Relaxed point defects in Zn2Sn3O8 (P63mc)

Each is one defect in a periodic cell, named by the atoms that it adds and removes. Nearby atoms may have rearranged, and its site needn't be the most stable one. Unless it was free, the lattice is the bulk crystal's, which may come from another functional.

Zn in place of one O atom (O47Sn18Zn13, charge +4), loosely relaxed in r2SCAN:
78
Lattice="-9.3734 -5.4117 0 0 -10.8235 0 -6.2489 0 9.3104" pbc="T T T"
Zn -3.196 -12.589 0.126
O -7.659 -13.559 0.281
O -9.381 -10.588 0.343
O -3.165 -10.625 0.298
O -7.95 -8.204 0.286
O -4.516 -8.194 0.341
O -1.676 -8.079 0.341
O -9.388 -5.391 0.318
O -6.255 -5.281 0.292
O -4.878 -2.769 0.297
O -1.474 -2.753 0.302
O -3.095 -5.387 0.413
O -6.265 -10.792 0.471
Sn -1.57 -9.861 1.287
Sn -9.385 -7.2 1.324
Sn -7.813 -4.491 1.303
Sn -4.655 -4.506 1.405
Sn -6.237 -12.565 1.515
Sn -7.796 -9.93 1.541
Sn -4.731 -9.898 1.541
Sn -3.144 -7.137 1.525
Sn -1.604 -4.483 1.517
O -3.157 -3.548 2.447
O -9.355 -14.497 2.49
O -7.831 -11.756 2.508
O -4.657 -11.701 2.49
O -6.279 -8.97 2.507
O -10.839 -6.198 2.481
O -7.952 -6.216 2.505
O -4.72 -6.249 2.475
O -6.279 -3.613 2.548
O -10.99 -11.662 2.552
O -9.38 -8.959 2.58
O -3.074 -8.999 2.574
Zn -9.449 -12.561 3.304
Zn -6.253 -7.184 3.4
Zn -3.086 -1.774 3.406
Zn -9.41 -5.344 3.542
Zn -5.75 -3.887 4.432
Zn -12.431 -14.439 4.622
Zn -9.328 -9.003 4.628
O -4.435 -2.602 4.915
O -10.538 -13.526 5.042
O -9.246 -11.056 5
O -12.448 -10.819 5.024
O -11.012 -7.986 5.011
O -7.667 -7.965 5.026
O -4.772 -8.037 4.955
O -12.43 -5.576 5.021
O -6.254 -5.644 4.964
O -6.317 -10.795 5.107
O -9.397 -5.337 5.347
Sn -10.91 -11.699 6.079
Sn -12.438 -9.063 6.129
Sn -6.199 -9 6.118
Sn -4.585 -6.318 6.115
Sn -4.736 -0.888 6.074
Sn -10.962 -6.352 6.31
Sn -7.782 -6.294 6.284
Sn -7.78 -11.502 6.389
Sn -9.506 -3.648 6.596
O -12.407 -12.658 7.049
O -6.314 -1.906 6.963
O -14.095 -15.373 7.137
O -14.027 -9.932 7.053
O -10.877 -9.932 7.087
O -7.748 -4.411 7.106
O -9.324 -12.568 7.311
O -7.76 -9.74 7.267
O -12.568 -7.261 7.253
O -6.166 -7.176 7.252
O -9.354 -7.125 7.259
O -11.031 -4.6 7.362
Zn -12.607 -14.376 8.036
Zn -6.142 -3.636 8.048
Zn -9.451 -8.942 8.071
Zn -15.595 -12.528 9.284
Zn -12.473 -7.254 9.294

Zn in place of one O atom (O47Sn18Zn13, charge +3, atomic moments summing to 0.7 μB), loosely relaxed in r2SCAN:
78
Lattice="-9.3734 -5.4117 0 0 -10.8235 0 -6.2489 0 9.3104" pbc="T T T"
Zn -3.21 -12.589 0.092
O -7.653 -13.556 0.286
O -3.169 -10.624 0.303
O -7.941 -8.214 0.293
O -4.519 -8.202 0.336
O -1.677 -8.094 0.318
O -9.384 -5.389 0.315
O -6.237 -5.279 0.285
O -4.886 -2.773 0.326
O -1.484 -2.756 0.306
O -9.372 -10.592 0.352
O -3.111 -5.388 0.42
O -6.269 -10.798 0.485
Sn -1.572 -9.863 1.283
Sn -9.387 -7.205 1.306
Sn -7.804 -4.491 1.288
Sn -4.658 -4.506 1.435
Sn -6.241 -12.572 1.532
Sn -4.727 -9.898 1.54
Sn -3.145 -7.147 1.508
Sn -1.606 -4.484 1.508
Sn -7.8 -9.933 1.558
O -9.357 -14.507 2.481
O -7.838 -11.761 2.522
O -10.986 -11.672 2.515
O -4.654 -11.701 2.494
O -6.277 -8.976 2.513
O -4.721 -6.266 2.475
O -10.834 -6.2 2.477
O -7.946 -6.222 2.49
O -3.149 -3.552 2.462
O -9.385 -8.951 2.576
O -3.076 -9.001 2.568
O -6.29 -3.62 2.566
Zn -9.466 -12.554 3.353
Zn -6.25 -7.192 3.417
Zn -3.086 -1.773 3.419
Zn -9.401 -5.352 3.536
Zn -5.844 -3.831 4.492
Zn -12.442 -14.422 4.625
Zn -9.344 -8.991 4.639
O -4.455 -2.591 4.926
O -10.62 -13.482 4.993
O -9.309 -11.014 4.965
O -12.466 -10.807 5.026
O -11.018 -7.956 5.014
O -7.667 -7.974 5.028
O -4.797 -8.044 4.96
O -12.424 -5.561 5.025
O -6.266 -5.633 4.972
O -6.275 -10.817 5.091
O -9.36 -5.363 5.336
Sn -10.93 -11.685 6.094
Sn -12.445 -9.042 6.121
Sn -6.219 -9.032 6.135
Sn -4.603 -6.32 6.109
Sn -4.71 -0.874 6.108
Sn -7.788 -11.626 6.272
Sn -10.946 -6.306 6.33
Sn -7.776 -6.32 6.31
Sn -9.39 -3.573 6.464
O -6.247 -1.871 7.048
O -14.065 -15.347 7.144
O -12.436 -12.626 7.071
O -14.022 -9.932 7.056
O -10.909 -9.914 7.098
O -7.776 -9.848 7.199
O -7.736 -4.481 7.181
O -12.541 -7.244 7.264
O -9.36 -7.159 7.257
O -6.164 -7.205 7.265
O -10.933 -4.516 7.299
O -9.4 -12.519 7.351
Zn -12.544 -14.366 8.013
Zn -9.423 -8.991 8.04
Zn -6.13 -3.646 8.045
Zn -15.589 -12.53 9.292
Zn -12.47 -7.258 9.297

Zn in place of one Sn atom (O48Sn17Zn13, charge -2), loosely relaxed in r2SCAN:
78
Lattice="-9.3734 -5.4117 0 0 -10.8235 0 -6.2489 0 9.3104" pbc="T T T"
O -7.676 -13.621 0.335
O -3.127 -10.654 0.344
O -9.381 -10.648 0.321
O -7.963 -8.2 0.339
O -4.556 -8.196 0.342
O -1.722 -8.205 0.32
O -6.263 -5.243 0.334
O -4.843 -2.791 0.335
O -1.414 -2.787 0.337
O -6.257 -10.82 0.43
O -9.379 -5.419 0.435
O -3.139 -5.407 0.419
Sn -6.261 -12.599 1.489
Sn -7.797 -9.942 1.5
Sn -4.719 -9.937 1.493
Sn -1.543 -9.931 1.499
Sn -9.381 -7.187 1.507
Sn -3.134 -7.186 1.486
Sn -7.846 -4.522 1.502
Sn -4.671 -4.523 1.488
Sn -1.597 -4.521 1.486
O -10.947 -11.722 2.45
O -9.381 -14.424 2.471
O -7.828 -11.737 2.465
O -4.704 -11.725 2.489
O -6.26 -9.03 2.489
O -10.934 -6.304 2.496
O -7.82 -6.311 2.496
O -4.694 -6.311 2.472
O -3.133 -3.609 2.472
O -9.382 -9.02 2.591
O -3.136 -9.016 2.587
O -6.249 -3.613 2.594
Zn -6.242 -7.216 3.429
Zn -3.129 -1.811 3.421
Zn -9.43 -12.601 3.497
Zn -12.454 -14.383 4.688
Zn -9.388 -9.084 4.695
Zn -6.224 -3.621 4.683
O -10.748 -13.487 4.932
O -9.314 -11.009 4.929
O -7.924 -13.465 4.978
O -12.53 -10.803 5.046
O -4.85 -8.051 4.955
O -11.07 -8.008 4.954
O -7.67 -8.034 4.987
O -12.499 -5.573 4.981
O -6.234 -5.6 4.987
O -4.514 -2.623 4.979
O -6.247 -10.83 5.089
O -9.363 -5.408 5.09
Zn -10.96 -11.711 6.143
Sn -7.832 -11.707 6.146
Sn -12.441 -9.112 6.143
Sn -6.242 -9.053 6.147
Sn -10.901 -6.3 6.142
Sn -4.578 -6.31 6.147
Sn -9.402 -3.597 6.147
Sn -4.714 -0.902 6.144
Sn -7.824 -6.286 6.151
O -12.502 -12.665 7.126
O -14.061 -9.913 7.144
O -10.895 -9.892 7.12
O -7.828 -4.509 7.142
O -6.252 -1.791 7.139
O -14.07 -15.355 7.151
O -7.778 -9.92 7.163
O -12.492 -7.215 7.239
O -9.36 -7.19 7.154
O -6.244 -7.218 7.245
O -10.925 -4.537 7.161
O -9.305 -12.665 7.26
Zn -12.495 -14.4 8
Zn -9.388 -9.037 7.998
Zn -6.255 -3.604 8.015
Zn -9.389 -12.62 9.227
Zn -12.506 -7.213 9.278
Zn -6.256 -7.216 9.293

Sn in place of one O atom (O47Sn19Zn12, charge +2), loosely relaxed in r2SCAN:
78
Lattice="-9.3734 -5.4117 0 0 -10.8235 0 -6.2489 0 9.3104" pbc="T T T"
O -3.133 -10.557 0.313
O -9.418 -10.548 0.284
O -7.953 -8.123 0.297
O -4.539 -8.11 0.292
O -6.245 -5.155 0.312
O -7.75 -13.579 0.4
O -6.263 -10.777 0.41
O -1.662 -8.121 0.393
O -3.153 -5.24 0.392
O -4.908 -2.777 0.405
O -1.402 -2.727 0.409
O -9.379 -5.3 0.493
Zn -3.154 -1.665 0.883
Sn -4.729 -9.852 1.436
Sn -7.783 -9.84 1.444
Sn -6.3 -12.538 1.506
Sn -1.579 -9.858 1.495
Sn -9.344 -7.117 1.506
Sn -3.146 -7.136 1.459
Sn -7.831 -4.472 1.538
Sn -4.726 -4.467 1.62
Sn -1.558 -4.42 1.587
O -4.615 -11.713 2.369
O -7.83 -11.614 2.429
O -1.67 -0.883 2.398
O -6.243 -8.98 2.463
O -7.784 -6.263 2.483
O -4.666 -6.266 2.494
O -1.645 -6.208 2.452
O -3.149 -3.482 2.474
O -3.163 -8.963 2.572
O -9.336 -8.946 2.598
O -9.408 -14.509 2.745
O -6.296 -3.558 2.653
Zn -9.41 -12.248 3.347
Zn -6.236 -7.215 3.422
Zn -3.159 -1.768 3.603
Zn -3.247 -9.057 4.626
Zn -9.376 -9.012 4.642
Zn -6.207 -3.645 4.727
O -10.927 -13.387 4.764
O -7.916 -13.408 4.81
O -9.395 -5.803 4.843
O -9.398 -10.936 4.86
Sn -9.435 -3.851 4.896
O -11.109 -8.074 5.004
O -7.667 -8.076 4.979
O -4.897 -8.083 4.976
O -12.545 -5.622 4.999
O -6.227 -5.627 4.964
O -4.527 -2.665 5.023
O -12.414 -10.91 5.17
O -6.343 -10.924 5.157
Sn -6.297 -9.116 6.148
Sn -7.816 -6.375 6.122
Sn -4.621 -6.374 6.137
Sn -12.479 -9.121 6.191
Sn -10.939 -6.377 6.167
Sn -4.789 -0.953 6.196
Sn -10.834 -11.789 6.294
Sn -7.958 -11.769 6.251
O -10.803 -4.464 6.808
O -7.905 -4.493 6.858
O -14.054 -9.998 7.139
O -14.11 -15.392 7.158
O -12.49 -12.73 7.159
O -10.938 -9.916 7.204
O -7.838 -9.918 7.181
O -6.244 -7.24 7.239
O -9.366 -7.134 7.214
O -6.335 -1.89 7.158
O -12.522 -7.222 7.264
Zn -9.383 -9.007 8.028
Zn -6.136 -3.636 8.045
Zn -12.684 -14.435 8.107
Sn -9.372 -3.629 8.076
Zn -6.264 -7.115 9.246
Zn -12.501 -7.138 9.294

Sn in place of one O atom (O47Sn19Zn12, charge +4), relaxed in r2SCAN:
78
Lattice="-9.3734 -5.4117 0 0 -10.8235 0 -6.2489 0 9.3104" pbc="T T T"
O -9.353 -10.651 0.326
O -1.691 -8.278 0.343
O -4.553 -8.222 0.328
O -6.33 -5.222 0.345
O -4.849 -2.773 0.327
O -1.363 -2.732 0.347
O -7.69 -13.657 0.386
O -3.081 -10.652 0.38
O -7.987 -8.165 0.379
O -3.128 -5.411 0.37
O -6.253 -10.825 0.458
Sn -6.225 -12.583 1.535
Sn -7.787 -9.969 1.536
Sn -4.742 -9.922 1.533
Sn -3.155 -7.171 1.452
Sn -1.59 -4.556 1.45
Sn -4.637 -4.509 1.452
Sn -1.651 -9.884 1.686
Sn -9.362 -7.31 1.691
Sn -7.737 -4.454 1.697
O -10.961 -11.751 2.432
O -4.701 -6.282 2.434
O -3.094 -3.617 2.434
O -9.39 -14.508 2.514
O -7.816 -11.76 2.523
O -4.66 -11.71 2.522
O -6.28 -9.004 2.522
O -10.866 -6.285 2.511
O -7.868 -6.269 2.513
O -9.397 -9.096 2.646
O -3.181 -8.963 2.645
O -6.173 -3.59 2.648
Zn -9.446 -12.605 3.373
Zn -6.196 -7.168 3.376
Zn -3.105 -1.874 3.365
Zn -12.418 -14.344 4.692
Zn -9.479 -8.995 4.693
Zn -6.21 -3.716 4.696
O -10.707 -13.407 4.974
O -9.393 -10.955 4.969
O -6.246 -10.821 5.001
O -11.146 -7.982 4.974
O -7.751 -8.041 4.978
O -4.788 -8.027 4.966
O -6.255 -5.665 4.977
O -12.456 -5.498 4.967
O -7.9 -2.692 4.976
O -4.554 -2.66 4.961
O -12.492 -10.822 5.127
O -9.367 -5.411 5.13
Sn -7.821 -11.753 5.938
Sn -6.263 -8.991 5.936
Sn -4.65 -0.898 5.926
Sn -10.958 -11.711 6.188
Sn -12.49 -9.046 6.183
Sn -10.907 -6.285 6.192
Sn -7.843 -6.304 6.197
Sn -4.659 -6.295 6.185
Sn -9.358 -3.641 6.192
O -12.501 -12.657 7.141
O -14.079 -9.896 7.138
O -10.903 -9.91 7.143
O -9.31 -12.596 7.231
O -7.64 -10.034 7.227
O -4.854 -10.005 7.221
O -6.248 -7.281 7.231
O -12.551 -7.175 7.226
O -9.378 -7.239 7.165
O -10.952 -4.487 7.159
O -7.78 -4.5 7.163
O -6.225 -1.607 7.224
Zn -12.447 -14.39 8.119
Zn -9.43 -8.997 8.123
Zn -6.232 -3.67 8.122
Sn -6.234 -10.824 8.517
Zn -9.375 -12.631 9.299
Zn -12.497 -7.214 9.298
Zn -6.252 -7.213 9.301

Sn in place of one O atom (O47Sn19Zn12, charge +6), loosely relaxed in r2SCAN:
78
Lattice="-9.3734 -5.4117 0 0 -10.8235 0 -6.2489 0 9.3104" pbc="T T T"
Zn -0.094 -7.15 0.005
O -7.717 -13.535 0.161
Zn -3.219 -1.852 0.192
O -8.029 -8.257 0.322
O -4.553 -8.304 0.332
O -6.242 -5.441 0.297
O -0.265 -0.213 0.278
O -9.469 -10.653 0.355
O -3.153 -10.719 0.373
O -1.705 -8.224 0.401
O -4.944 -2.872 0.421
O -1.498 -2.834 0.363
O -6.353 -10.964 0.479
O -3.254 -5.455 0.485
Sn -4.773 -10.051 1.486
Sn -7.855 -10.037 1.535
Sn -1.606 -9.97 1.527
Sn -9.456 -7.295 1.533
Sn -3.22 -7.226 1.521
Sn -1.712 -4.57 1.538
Sn -6.353 -12.701 1.637
Sn -4.799 -4.612 1.618
O -9.315 -14.526 2.468
O -4.741 -11.796 2.528
O -6.304 -9.171 2.499
O -7.843 -6.474 2.454
O -3.224 -3.634 2.495
O -7.922 -11.831 2.56
O -11.077 -11.744 2.555
O -9.427 -9.093 2.614
O -3.159 -9.049 2.605
O -4.77 -6.392 2.577
O -10.858 -6.283 2.596
O -6.398 -3.682 2.701
Zn -9.537 -12.596 3.29
Zn -6.228 -7.452 3.335
Zn -3.119 -1.842 3.31
Sn -7.968 -4.8 3.432
Zn -12.367 -14.313 4.582
Zn -9.293 -8.937 4.613
O -6.512 -5.35 4.876
O -4.374 -2.525 4.893
O -10.521 -13.402 4.997
O -9.189 -10.945 5.04
O -12.416 -10.742 5.02
O -4.766 -7.964 4.995
O -10.973 -7.93 4.966
O -7.619 -7.898 5.008
O -12.433 -5.406 5.033
O -9.236 -5.19 5.078
O -6.255 -10.676 5.16
Zn -5.946 -3.548 5.435
Sn -4.668 -0.821 5.973
Sn -10.85 -11.581 6.072
Sn -12.377 -8.973 6.088
Sn -6.198 -8.899 6.133
Sn -10.924 -6.253 6.148
Sn -4.544 -6.241 6.079
Sn -7.807 -6.25 6.307
Sn -7.76 -11.424 6.411
Sn -9.431 -3.561 6.463
O -6.328 -1.983 6.741
O -4.757 -4.406 6.92
O -12.362 -12.526 7.017
O -10.868 -9.844 7.119
O -7.721 -4.345 7.095
O -12.532 -7.169 7.201
O -9.385 -7.055 7.195
O -6.144 -7.069 7.216
O -10.929 -4.528 7.243
O -14.095 -15.354 7.286
O -9.299 -12.529 7.308
O -7.676 -9.676 7.326
Zn -12.186 -14.093 8.047
Zn -9.407 -8.91 8.133
Zn -6.236 -3.63 8.257
Zn -12.495 -7.415 9.246
Sn -14.247 -4.651 9.302

Sn in place of one O atom (O47Sn19Zn12, charge -2), loosely relaxed in r2SCAN:
78
Lattice="-9.3734 -5.4117 0 0 -10.8235 0 -6.2489 0 9.3104" pbc="T T T"
O -7.589 -13.449 0.299
O -9.372 -10.704 0.344
O -3.293 -10.651 0.301
O -7.915 -8.331 0.303
O -1.797 -8.079 0.267
O -6.122 -5.214 0.267
O -1.505 -2.933 0.276
O -4.805 -2.752 0.347
O -4.609 -8.178 0.354
O -3.136 -5.422 0.407
O -6.253 -10.809 0.461
Sn -6.223 -12.57 1.523
Sn -7.794 -9.955 1.523
Sn -4.741 -9.913 1.531
Sn -9.428 -7.217 1.505
Sn -3.162 -7.179 1.483
Sn -1.6 -4.573 1.477
Sn -4.65 -4.511 1.471
Sn -7.858 -4.449 1.512
Sn -1.538 -9.953 1.564
O -10.992 -11.721 2.519
O -7.837 -6.299 2.501
O -4.676 -6.28 2.506
O -3.124 -3.673 2.511
O -9.363 -14.394 2.65
O -7.787 -11.706 2.556
O -4.711 -11.7 2.562
O -9.404 -9.045 2.581
O -6.269 -9.024 2.554
O -3.135 -9.005 2.593
O -10.954 -6.383 2.635
O -6.237 -3.6 2.578
Zn -6.26 -7.155 3.332
Zn -9.413 -12.589 3.359
Zn -3.137 -1.879 3.356
Zn -12.438 -14.394 4.622
Zn -9.438 -8.983 4.606
Zn -6.244 -3.666 4.607
O -4.785 -8.011 4.924
O -4.53 -2.666 4.922
O -10.763 -13.411 4.991
O -9.387 -10.953 4.965
O -6.252 -10.825 4.973
O -11.117 -8.033 4.997
O -7.715 -8.043 4.957
O -6.25 -5.621 4.957
O -12.463 -5.536 4.957
O -7.929 -2.664 4.955
O -12.48 -10.817 5.109
O -9.369 -5.422 5.095
Sn -7.794 -11.738 5.997
Sn -6.232 -9.021 5.972
Sn -4.68 -0.9 5.971
Sn -4.655 -6.302 6.143
Sn -9.359 -3.639 6.139
Sn -10.95 -11.707 6.184
Sn -12.494 -9.048 6.183
Sn -10.912 -6.296 6.155
Sn -7.838 -6.314 6.157
O -14.114 -15.359 7.074
O -12.496 -12.639 7.135
O -14.074 -9.923 7.127
O -9.382 -7.247 7.125
O -10.927 -4.493 7.129
O -7.788 -4.517 7.122
O -6.227 -1.751 7.068
O -9.328 -12.612 7.218
O -7.635 -10.022 7.216
O -10.914 -9.911 7.151
O -6.239 -7.255 7.202
O -12.535 -7.191 7.216
Zn -12.47 -14.415 8.108
Zn -6.245 -3.644 8.111
Zn -9.396 -9.011 8.153
Sn -6.224 -10.837 8.772
Zn -9.355 -12.598 9.287
Zn -6.264 -7.254 9.275
Zn -12.565 -7.177 9.301

Sn in place of one O atom (O47Sn19Zn12, charge +3, atomic moments summing to 0.8 μB), loosely relaxed in r2SCAN:
78
Lattice="-9.3734 -5.4117 0 0 -10.8235 0 -6.2489 0 9.3104" pbc="T T T"
O -3.158 -10.558 0.272
O -7.981 -8.116 0.325
O -4.548 -8.111 0.279
O -1.664 -8.085 0.345
O -6.227 -5.172 0.309
O -4.824 -2.784 0.35
O -7.712 -13.557 0.368
O -6.264 -10.759 0.414
O -9.387 -10.554 0.359
O -9.375 -5.319 0.435
O -3.145 -5.169 0.358
O -1.477 -2.72 0.375
Zn -3.168 -1.653 0.883
Sn -1.586 -9.853 1.375
Sn -4.732 -9.841 1.441
Sn -3.152 -7.123 1.425
Sn -7.81 -4.479 1.441
Sn -6.273 -12.534 1.469
Sn -7.767 -9.828 1.481
Sn -9.364 -7.105 1.508
Sn -4.707 -4.458 1.61
Sn -1.572 -4.404 1.573
O -4.598 -11.712 2.359
O -1.648 -0.831 2.396
O -7.768 -11.607 2.475
O -3.14 -8.958 2.533
O -6.235 -8.949 2.48
O -4.665 -6.26 2.474
O -7.835 -6.208 2.511
O -1.681 -6.186 2.457
O -3.144 -3.467 2.489
O -9.407 -14.434 2.587
O -9.355 -8.942 2.622
O -6.294 -3.545 2.611
Zn -9.408 -12.098 3.292
Zn -6.27 -7.179 3.427
Zn -3.127 -1.75 3.604
Zn -3.312 -9.082 4.577
Sn -9.448 -3.818 4.606
Zn -9.388 -9.018 4.682
Zn -6.159 -3.658 4.683
O -10.971 -13.446 4.814
O -7.893 -2.675 4.898
O -9.395 -11.014 4.953
O -11.091 -8.051 5.037
O -7.701 -8.061 5.028
O -4.924 -8.081 4.97
O -9.399 -5.701 4.981
O -12.517 -5.613 5.023
O -6.266 -5.619 4.992
O -4.514 -2.66 5.014
O -12.433 -10.925 5.138
O -6.344 -10.941 5.148
Sn -4.64 -6.379 6.135
Sn -12.478 -9.13 6.174
Sn -6.315 -9.127 6.153
Sn -10.951 -6.355 6.24
Sn -7.816 -6.353 6.201
Sn -4.778 -0.957 6.195
Sn -10.909 -11.827 6.255
Sn -7.89 -11.82 6.251
O -14.029 -10.012 7.136
O -10.932 -4.523 7.087
O -14.132 -15.404 7.154
O -12.504 -12.731 7.162
O -10.931 -9.975 7.166
O -7.856 -9.979 7.182
O -6.233 -7.266 7.247
O -9.377 -7.149 7.242
O -7.779 -4.592 7.185
O -6.308 -1.911 7.171
O -12.541 -7.255 7.273
Zn -12.611 -14.502 8.025
Zn -9.411 -9.028 7.996
Sn -9.356 -3.613 8.018
Zn -6.125 -3.681 8.056
Zn -6.23 -7.092 9.243
Zn -12.517 -7.149 9.297

Sn in place of one O atom (O47Sn19Zn12, charge +5, atomic moments summing to 0.7 μB), loosely relaxed in r2SCAN:
78
Lattice="-9.3734 -5.4117 0 0 -10.8235 0 -6.2489 0 9.3104" pbc="T T T"
Zn -0.087 -7.139 0.011
Sn -7.98 -4.623 0.032
Zn -3.187 -1.85 0.128
O -7.702 -13.508 0.157
O -4.55 -8.3 0.331
O -6.212 -5.423 0.254
O -0.245 -0.209 0.281
O -3.154 -10.712 0.356
O -9.449 -10.641 0.372
O -8.014 -8.235 0.361
O -1.708 -8.221 0.378
O -4.917 -2.855 0.388
O -1.464 -2.811 0.38
O -6.343 -10.933 0.489
O -3.228 -5.443 0.481
Sn -4.759 -10.034 1.495
Sn -1.603 -9.969 1.512
Sn -3.204 -7.225 1.508
Sn -1.692 -4.543 1.543
Sn -6.332 -12.694 1.611
Sn -7.847 -10.019 1.561
Sn -9.427 -7.259 1.579
Sn -4.783 -4.6 1.595
O -9.316 -14.521 2.408
O -4.738 -11.785 2.524
O -11.058 -11.733 2.532
O -6.291 -9.148 2.516
O -7.843 -6.367 2.496
O -4.76 -6.39 2.547
O -3.216 -3.631 2.499
O -7.903 -11.826 2.555
O -9.415 -9.071 2.635
O -3.153 -9.047 2.597
O -10.886 -6.278 2.589
O -6.357 -3.68 2.631
Zn -9.527 -12.603 3.286
Zn -6.245 -7.409 3.34
Zn -3.138 -1.841 3.339
Sn -7.941 -4.675 3.507
Zn -12.408 -14.331 4.581
Zn -9.32 -8.94 4.64
O -10.597 -13.392 4.942
O -6.439 -5.43 4.922
O -4.427 -2.541 4.917
O -9.225 -10.949 5.025
O -12.449 -10.743 5.021
O -4.794 -7.987 4.988
O -11.008 -7.935 4.966
O -7.633 -7.935 5.021
O -12.458 -5.425 5.044
O -9.258 -5.313 5.074
O -6.25 -10.711 5.171
Zn -6.032 -3.542 5.497
Sn -4.668 -0.844 6.022
Sn -10.883 -11.604 6.062
Sn -12.408 -8.974 6.095
Sn -6.209 -8.924 6.146
Sn -4.6 -6.241 6.058
Sn -10.928 -6.254 6.161
Sn -7.816 -6.296 6.322
Sn -9.344 -3.551 6.296
Sn -7.785 -11.467 6.375
O -6.313 -1.958 6.837
O -4.765 -4.406 6.945
O -12.409 -12.524 7.012
O -10.894 -9.863 7.107
O -7.714 -4.404 7.124
O -12.525 -7.176 7.221
O -9.404 -7.103 7.206
O -6.157 -7.109 7.24
O -10.851 -4.482 7.167
O -14.1 -15.358 7.308
O -9.326 -12.551 7.284
O -7.696 -9.724 7.308
Zn -12.125 -14.106 8.003
Zn -9.419 -8.949 8.123
Zn -6.233 -3.619 8.285
Zn -12.487 -7.402 9.262

Sn in place of one O atom (O47Sn19Zn12, charge -1, atomic moments summing to 0.8 μB), loosely relaxed in r2SCAN:
78
Lattice="-9.3734 -5.4117 0 0 -10.8235 0 -6.2489 0 9.3104" pbc="T T T"
O -6.095 -5.235 0.248
O -7.577 -13.468 0.288
O -3.278 -10.656 0.331
O -7.906 -8.327 0.296
O -1.784 -8.125 0.295
O -1.494 -2.932 0.281
O -4.796 -2.753 0.348
O -9.37 -10.712 0.351
O -4.586 -8.199 0.353
O -3.118 -5.426 0.414
O -6.252 -10.819 0.469
Sn -7.81 -4.501 1.439
Sn -6.226 -12.584 1.527
Sn -7.797 -9.965 1.523
Sn -4.752 -9.92 1.546
Sn -9.402 -7.216 1.494
Sn -3.155 -7.182 1.486
Sn -1.589 -4.571 1.489
Sn -4.634 -4.51 1.465
Sn -1.597 -9.958 1.554
O -9.38 -14.462 2.54
O -10.979 -11.734 2.523
O -7.817 -6.298 2.51
O -4.672 -6.284 2.502
O -3.117 -3.661 2.518
O -7.801 -11.729 2.553
O -4.717 -11.709 2.574
O -9.397 -9.03 2.582
O -6.278 -9.024 2.557
O -3.142 -9.006 2.61
O -10.949 -6.336 2.608
O -6.245 -3.621 2.565
Zn -9.414 -12.654 3.337
Zn -6.256 -7.15 3.338
Zn -3.128 -1.865 3.36
Zn -12.433 -14.383 4.642
Zn -9.444 -8.968 4.604
Zn -6.251 -3.688 4.585
O -9.395 -10.944 4.95
O -4.78 -8.017 4.943
O -10.739 -13.417 4.969
O -6.249 -10.822 4.978
O -11.127 -8.015 4.993
O -7.719 -8.031 4.959
O -6.245 -5.626 4.965
O -12.468 -5.524 4.975
O -7.92 -2.661 4.956
O -4.559 -2.654 4.951
O -12.493 -10.809 5.106
O -9.367 -5.412 5.102
Sn -7.808 -11.725 5.975
Sn -6.238 -9.01 5.969
Sn -4.681 -0.891 5.99
Sn -10.948 -11.699 6.155
Sn -12.503 -9.04 6.182
Sn -10.916 -6.285 6.163
Sn -7.836 -6.308 6.163
Sn -4.657 -6.3 6.155
Sn -9.352 -3.631 6.152
O -12.482 -12.646 7.112
O -4.784 -9.965 7.113
O -14.078 -9.918 7.134
O -10.924 -9.912 7.146
O -9.384 -7.228 7.134
O -10.929 -4.479 7.125
O -7.778 -4.504 7.121
O -9.327 -12.599 7.209
O -7.675 -9.999 7.174
O -6.243 -7.256 7.209
O -12.537 -7.19 7.219
O -6.242 -1.643 7.165
Zn -12.451 -14.401 8.106
Zn -9.419 -9.003 8.134
Zn -6.243 -3.66 8.129
Sn -6.305 -10.788 8.777
Zn -9.35 -12.611 9.284
Zn -6.253 -7.26 9.282
Zn -12.529 -7.207 9.304

Sn in place of one Zn atom (O48Sn19Zn11, charge +2), loosely relaxed in r2SCAN:
78
Lattice="-9.3734 -5.4117 0 0 -10.8235 0 -6.2489 0 9.3104" pbc="T T T"
Zn -3.124 -1.803 0.049
O -7.678 -13.616 0.346
O -9.37 -10.666 0.346
O -3.146 -10.652 0.319
O -7.965 -8.189 0.317
O -4.548 -8.218 0.317
O -1.702 -8.194 0.344
O -6.236 -5.244 0.315
O -4.826 -2.811 0.319
O -1.403 -2.776 0.319
O -6.282 -10.847 0.439
O -9.378 -5.378 0.441
O -3.094 -5.431 0.44
Sn -6.231 -12.617 1.467
Sn -7.786 -9.913 1.472
Sn -4.727 -9.946 1.494
Sn -1.564 -9.948 1.468
Sn -9.373 -7.174 1.497
Sn -3.148 -7.202 1.472
Sn -7.817 -4.541 1.474
Sn -4.652 -4.535 1.494
Sn -1.585 -4.501 1.467
O -9.379 -14.402 2.509
O -10.909 -11.743 2.509
O -7.842 -11.746 2.508
O -4.708 -11.733 2.482
O -6.261 -9.045 2.49
O -10.934 -6.3 2.48
O -7.823 -6.299 2.49
O -4.667 -6.316 2.488
O -3.114 -3.625 2.481
O -9.373 -9.035 2.586
O -3.118 -9.015 2.586
O -6.262 -3.606 2.587
Zn -6.248 -7.221 3.384
Zn -3.129 -1.809 3.393
Sn -9.375 -12.63 3.506
Zn -9.374 -8.987 4.637
Zn -3.147 -9.034 4.638
Zn -6.224 -3.623 4.639
O -10.744 -13.42 4.964
O -8.003 -13.418 4.962
O -9.375 -11.044 4.961
O -11.084 -8.031 4.961
O -7.664 -8.03 4.96
O -4.834 -8.033 4.959
O -12.498 -5.582 4.962
O -6.247 -5.583 4.96
O -4.54 -2.622 4.961
O -12.46 -10.846 5.091
O -6.288 -10.843 5.09
O -9.371 -5.367 5.087
Sn -12.496 -9.048 6.125
Sn -6.252 -9.047 6.12
Sn -10.909 -6.296 6.122
Sn -7.836 -6.293 6.12
Sn -4.66 -6.302 6.121
Sn -4.712 -0.887 6.123
Sn -10.985 -11.702 6.253
Sn -7.767 -11.694 6.25
Sn -9.369 -3.664 6.252
O -14.087 -15.345 7.126
O -12.516 -12.659 7.141
O -14.033 -9.937 7.128
O -10.922 -9.896 7.135
O -7.83 -9.889 7.139
O -9.371 -7.184 7.127
O -10.961 -4.511 7.138
O -7.772 -4.506 7.142
O -6.234 -1.824 7.135
O -12.496 -7.213 7.218
O -6.25 -7.213 7.215
O -9.373 -12.627 7.271
Zn -12.53 -14.465 8.054
Zn -9.383 -8.973 8.054
Zn -6.201 -3.616 8.055
Zn -6.249 -7.214 9.227
Zn -12.496 -7.216 9.26
